Relaxed surfaces of AlBe2F7 (P312)

Miller indices refer to the conventional cell with roughly a = 4.5 Å, c = 6.3 Å. A slab's termination, or an adsorbate's site, needn't be the most stable one. Unless it was free, the lattice is the bulk crystal's, which may come from another functional.

A (10-10) slab (3 Al, 6 Be and 21 F atoms), relaxed in r2SCAN with the first 12 atoms held:
30
Lattice="4.6057 0 0 0 6.3095 0 0 0 25.8859" pbc="T T F"
F 0.6 1.084 10.949
F 4.006 5.225 10.949
Al 0 0 12.272
F 3.16 1.084 12.414
F 1.446 5.225 12.414
F 0.846 1.084 13.453
F 3.76 5.225 13.453
Be 2.303 1.624 13.602
F 2.303 3.155 13.602
Be 2.303 4.686 13.602
F 2.903 1.084 14.937
F 1.703 5.225 14.937
F 2.301 6.302 6.638
Al 2.306 6.308 8.272
F 0.952 1.184 8.445
F 3.664 5.125 8.445
F 3.232 1.105 9.308
F 1.383 5.206 9.315
Be 0.062 1.646 9.596
Be 4.551 4.664 9.599
F 0.005 3.155 9.717
Al 2.279 0.035 16.278
F 0.811 1.034 16.39
F 3.75 5.183 16.398
Be 0.158 4.477 17.239
F 1.491 5.112 17.395
F 3.11 1.03 17.453
F 4.548 3.091 17.642
Be 4.602 1.474 17.745
F 0.562 0.883 18.908

A (11-20) slab (10 Al, 20 Be and 70 F atoms), relaxed in r2SCAN:
100
Lattice="7.9773 0 0 0 12.619 0 0 0 24.8451" pbc="T T F"
F 0.767 6.16 6.275
F 1.046 0.064 6.574
F 4.142 7.349 6.786
F 4.831 12.555 6.972
F 6.666 7.473 7.126
F 6.871 1.226 7.33
F 5.2 9.637 7.404
F 4.969 2.813 7.523
Be 5.205 7.999 7.486
Al 7.85 6.262 7.641
Be 5.386 1.218 7.694
F 6.514 4.965 7.684
Be 5.177 11.143 7.742
Be 5.185 4.273 7.826
Al 0.083 12.601 7.903
F 6.71 11.472 8.127
F 4.148 5.067 8.531
F 0.868 5.033 8.577
F 1.135 11.437 8.791
F 4.149 11.31 8.899
F 0.251 7.373 9.004
F 5.195 7.359 9.078
F 5.182 0.939 9.239
F 0.271 1.085 9.286
F 2.7 7.421 9.338
F 2.722 0.998 9.552
Al 4.013 6.336 9.915
Be 1.289 4.637 10.008
Be 1.371 7.893 9.971
Be 1.43 1.594 10.185
F 1.457 3.117 10.158
F 1.327 9.406 10.187
Be 1.333 10.932 10.231
Al 4.009 12.529 10.206
F 2.64 5.27 10.48
F 5.14 5.189 10.832
F 2.658 11.496 10.849
F 0.104 5.134 10.899
F 0.142 11.495 11.084
F 5.224 11.548 11.091
F 1.198 7.279 11.399
F 4.166 7.403 11.391
F 1.201 1.067 11.627
F 4.133 1.066 11.602
F 6.68 7.366 11.642
F 6.644 1.058 11.87
Be 5.307 4.676 12.311
Al 0.003 6.278 12.295
Be 5.356 7.924 12.253
F 5.318 3.139 12.392
F 5.378 9.449 12.392
Al 0.003 0.001 12.49
Be 5.307 1.602 12.473
Be 5.356 10.974 12.531
F 6.644 5.221 12.914
F 6.68 11.531 13.143
F 1.2 5.212 13.158
F 4.132 5.213 13.182
F 4.166 11.495 13.393
F 1.198 11.618 13.386
F 5.223 7.35 13.693
F 0.142 7.403 13.701
F 0.104 1.144 13.886
F 2.657 7.401 13.935
F 5.14 1.09 13.952
F 2.639 1.008 14.305
F 1.457 3.162 14.627
Be 1.43 4.684 14.601
Al 4.009 6.369 14.578
Be 1.333 7.966 14.554
F 1.327 9.492 14.597
Be 1.289 1.642 14.777
Be 1.371 11.004 14.814
Al 4.013 12.561 14.869
F 2.722 5.28 15.233
F 2.701 11.476 15.446
F 0.272 5.195 15.499
F 5.183 5.34 15.544
F 5.195 11.539 15.706
F 0.251 11.524 15.78
F 4.149 7.588 15.885
F 1.135 7.461 15.994
F 0.868 1.246 16.208
F 4.148 1.211 16.253
F 6.71 7.426 16.655
Al 0.083 6.298 16.882
Be 5.185 2.005 16.959
Be 5.177 7.754 17.042
Al 7.85 0.016 17.144
F 6.513 1.313 17.101
Be 5.387 5.06 17.089
F 4.97 3.465 17.26
Be 5.206 10.898 17.298
F 5.2 9.26 17.38
F 6.872 5.052 17.454
F 6.666 11.423 17.659
F 4.831 6.343 17.811
F 4.143 11.548 17.999
F 1.045 6.218 18.212
F 0.77 0.116 18.508

A (10-10) slab (6 Al, 12 Be and 42 F atoms), relaxed in r2SCAN with the first 20 atoms held:
60
Lattice="6.3095 0 0 0 9.2114 0 0 0 24.847" pbc="T T F"
F 1.084 1.457 10.949
F 5.225 3.149 10.949
F 1.084 6.062 10.949
F 5.225 7.755 10.949
Be 1.624 0 11.097
F 3.155 0 11.097
Be 4.686 0 11.097
Be 1.624 4.606 11.097
F 3.155 4.606 11.097
Be 4.686 4.606 11.097
F 5.225 0.6 12.433
F 1.084 4.006 12.433
F 5.225 5.205 12.433
F 1.084 8.612 12.433
Al 0 0 13.756
Al 0 4.606 13.756
F 1.084 1.446 13.898
F 5.225 3.16 13.898
F 1.084 6.052 13.898
F 5.225 7.765 13.898
F 0.397 1.871 6.198
F 5.912 7.341 6.198
F 3.002 1.979 6.917
F 3.307 7.232 6.917
Be 1.465 1.376 7.049
Be 4.844 7.836 7.049
F 4.708 0.233 7.103
F 1.601 8.978 7.103
Be 4.439 1.684 7.299
Be 1.871 7.527 7.299
F 5.121 2.616 8.316
F 1.189 6.595 8.316
F 1.126 1.666 8.555
F 5.184 7.545 8.555
Al 6.304 2.29 9.752
Al 0.006 6.922 9.752
F 5.222 0.842 9.926
F 1.048 3.768 9.894
F 5.262 5.443 9.894
F 1.087 8.369 9.926
F 5.228 0.8 14.927
F 1.088 3.788 14.932
F 5.222 5.424 14.932
F 1.082 8.411 14.927
Be 1.686 2.358 15.019
F 3.205 2.366 14.97
F 3.105 6.846 14.97
Be 4.624 6.853 15.019
Be 4.716 2.274 15.119
Be 1.593 6.937 15.119
F 1.289 1.808 16.393
F 5.021 7.403 16.393
F 5.245 2.514 16.572
F 1.065 6.697 16.572
Al 0.057 1.453 17.596
Al 6.252 7.758 17.596
F 5.188 0.161 17.721
F 1.121 9.05 17.721
F 0.325 2.292 18.964
F 5.985 6.92 18.964

A (20-21) slab (12 Al, 24 Be and 84 F atoms), relaxed in r2SCAN with the first 46 atoms held:
120
Lattice="9.2114 0 0 2.3028 13.2344 0 0 0 25.3505" pbc="T T F"
Be 4.606 2.865 10.763
Be 9.211 2.865 10.763
F 1.457 3.424 10.784
F 6.062 3.424 10.784
F 2.903 12.263 10.951
F 7.508 12.263 10.951
F 3.149 5.492 11.438
F 7.755 5.492 11.438
Be 4.606 5.961 11.742
Be 9.211 5.961 11.742
F 3.749 9.753 11.695
F 8.354 9.753 11.695
Al 2.303 10.83 11.886
Al 6.909 10.83 11.886
F 4.006 2.977 12.199
F 8.612 2.977 12.199
F 4.606 7.421 12.203
F 9.211 7.421 12.203
F 5.463 11.821 12.349
F 10.068 11.821 12.349
Be 4.606 8.881 12.665
Be 9.211 8.881 12.665
F 6.062 9.44 12.686
F 10.668 9.44 12.686
F 5.205 5.045 12.853
F 9.811 5.045 12.853
F 3.149 11.508 13.339
F 7.755 11.508 13.339
F 1.446 2.535 13.597
F 6.052 2.535 13.597
Be 4.606 11.978 13.643
Be 9.211 11.978 13.643
Al 4.606 3.612 13.788
Al 9.211 3.612 13.788
F 2.303 0.203 14.105
F 6.909 0.203 14.105
F 4.006 8.993 14.101
F 8.612 8.993 14.101
F 3.16 4.603 14.25
F 7.765 4.603 14.25
Be 2.303 1.663 14.566
Be 6.909 1.663 14.566
F 3.76 2.222 14.587
F 8.365 2.222 14.587
F 5.205 11.061 14.754
F 9.811 11.061 14.754
F 9.257 12.332 6.491
F 4.635 12.597 6.495
F 9.305 5.765 6.68
F 2.581 6.424 6.908
Be 1.365 5.531 7.21
F 4.972 7.082 7.843
F 10.617 10.664 7.877
F 6.024 10.944 7.857
Be 3.394 7.121 8.036
Al 9.283 11.897 8.068
Al 4.661 12.124 8.063
F 1.649 4.532 8.346
F 2.808 8.537 8.339
F 6.818 8.625 8.336
F 6.158 4.366 8.448
Be 6.382 7.197 8.359
F 7.947 13.022 8.588
F 3.314 13.195 8.599
F 8.325 10.568 8.744
F 3.751 10.765 8.734
Be 2.405 9.964 8.81
Be 6.849 10.09 8.814
F 7.402 6.362 9.038
F 3.11 6.266 9.257
F 10.225 12.678 9.339
F 5.593 12.851 9.371
F 3.693 3.688 9.789
F 8.373 3.744 9.784
Be 2.397 13.217 9.825
Be 7.047 13.224 9.812
Al 6.881 4.776 9.917
Al 2.316 4.822 10.009
F 4.689 1.403 10.344
F 1.799 10.122 10.259
F 6.308 10.207 10.274
F 9.174 1.393 10.367
F 10.089 5.837 10.452
F 5.481 5.865 10.482
F 0.819 4.311 15.225
F 5.452 4.277 15.249
F 6.136 8.613 15.43
Be 6.894 4.835 15.54
Be 2.26 4.81 15.603
F 10.618 8.558 15.553
Al 4.646 9.51 15.694
Al 9.126 9.648 15.69
F 6.964 6.289 15.903
F 1.758 1.614 16.014
F 7.697 10.752 15.993
F 6.574 1.718 16.098
F 2.186 6.244 16.229
F 3.135 10.402 16.224
F 3.886 8.023 16.308
Be 2.379 7.784 16.528
Be 6.457 11.439 16.537
Be 6.865 7.71 16.586
F 8.336 8.346 16.573
F 2.606 3.791 16.749
F 7.477 3.93 16.699
F 6.302 12.84 16.681
F 5.454 10.4 17.059
F 9.898 10.423 17.117
F 8.328 0.533 17.407
Al 7.659 2.306 17.389
Be 2.167 10.21 17.459
Al 1.911 2.348 17.617
F 9.402 2.777 17.677
F 6.198 7.767 17.849
F 2.226 8.702 17.861
Be 2.557 13.002 18.015
F 1.451 0.602 18.219
F 2.514 11.542 18.317
F 6.938 2.287 18.854
F 2.782 2.598 18.979

A (11-21) slab (10 Al, 20 Be and 70 F atoms), relaxed in r2SCAN with the first 38 atoms held:
100
Lattice="7.8117 0 0 -0.3347 13.718 0 0 0 24.7363" pbc="T T F"
F 3.368 3.539 10.397
F 7.106 10.398 10.397
F 4.574 1.343 10.628
F 2.004 5.663 10.638
F 0.501 8.202 10.628
F 5.742 12.522 10.638
Be 5.05 6.091 10.762
Be 0.977 12.95 10.762
F 6.287 6.826 11.287
F 2.213 13.685 11.287
Be 3.785 0.701 11.811
Be 7.523 7.56 11.811
F 5.618 3.171 11.935
F 4.109 5.705 11.945
F 1.545 10.03 11.935
F 0.036 12.564 11.945
F 6.831 0.957 12.176
F 2.758 7.816 12.176
Al 2.381 6.053 12.368
Al 6.119 12.912 12.368
F 0.652 6.565 12.56
F 4.391 13.424 12.56
F 3.362 1.831 12.801
F 1.859 4.369 12.791
F 7.1 8.69 12.801
F 5.597 11.228 12.791
Be 6.408 2.259 12.925
Be 2.334 9.118 12.925
F 7.644 2.993 13.45
F 3.571 9.852 13.45
Be 1.069 3.728 13.975
Be 4.808 10.587 13.975
F 5.467 1.873 14.108
F 2.903 6.197 14.098
F 1.394 8.732 14.108
F 6.641 13.056 14.098
F 4.115 3.983 14.34
F 0.042 10.842 14.34
F 5.074 2.251 5.932
F 4.834 6.31 6.831
F 0.773 13.073 6.942
Be 5.685 2.33 7.199
F 2.828 10.145 7.406
F 6.921 3.32 7.458
F 2.256 7.648 7.583
F 6.356 0.798 7.682
Be 1.8 9.091 7.655
Al 0.072 0.051 8.016
Al 3.849 6.831 8.026
F 4.515 8.542 8.046
F 0.819 1.685 8.095
F 3.027 5.307 8.422
F 0.612 9.506 8.437
F 6.765 12.125 8.417
F 4.763 2.701 8.47
Be 0.036 2.923 8.598
Be 3.84 9.796 8.596
F 1.081 3.918 9.135
F 4.814 10.763 9.176
Be 2.386 4.522 9.636
Be 6.137 11.439 9.621
F 4.279 6.952 9.746
F 2.706 9.397 9.692
F 0.519 0.04 9.757
F 6.864 2.595 9.824
F 5.489 4.795 10.008
F 1.433 11.614 10.014
Al 5.124 3.01 10.169
Al 0.996 9.887 10.239
Al 3.749 2.27 14.492
Al 7.48 9.025 14.565
F 2.01 2.683 14.708
F 5.745 9.586 14.723
F 7.007 7.319 14.916
F 0.714 4.811 14.976
F 4.329 11.607 15.041
F 3.476 0.544 15.088
Be 3.691 5.352 15.134
Be 7.365 12.103 15.088
F 4.878 6.183 15.603
F 0.748 12.86 15.761
Be 6.245 6.619 16.153
F 4.16 2.353 16.315
F 2.737 5.106 16.315
F 0.123 9.224 16.254
F 6.416 11.86 16.287
Be 3.879 0.899 16.597
Al 0.949 5.205 16.712
F 6.955 5.344 16.652
Al 4.688 11.83 16.763
Be 1.822 12.925 16.754
F 2.814 11.852 16.92
F 4.651 13.594 17.008
F 1.009 6.909 17.068
F 6.359 7.634 17.284
F 2.575 0.503 17.374
Be 0.013 8.229 17.536
F 1.002 3.958 17.789
F 4.85 10.765 17.985
F 0.392 8.801 18.77
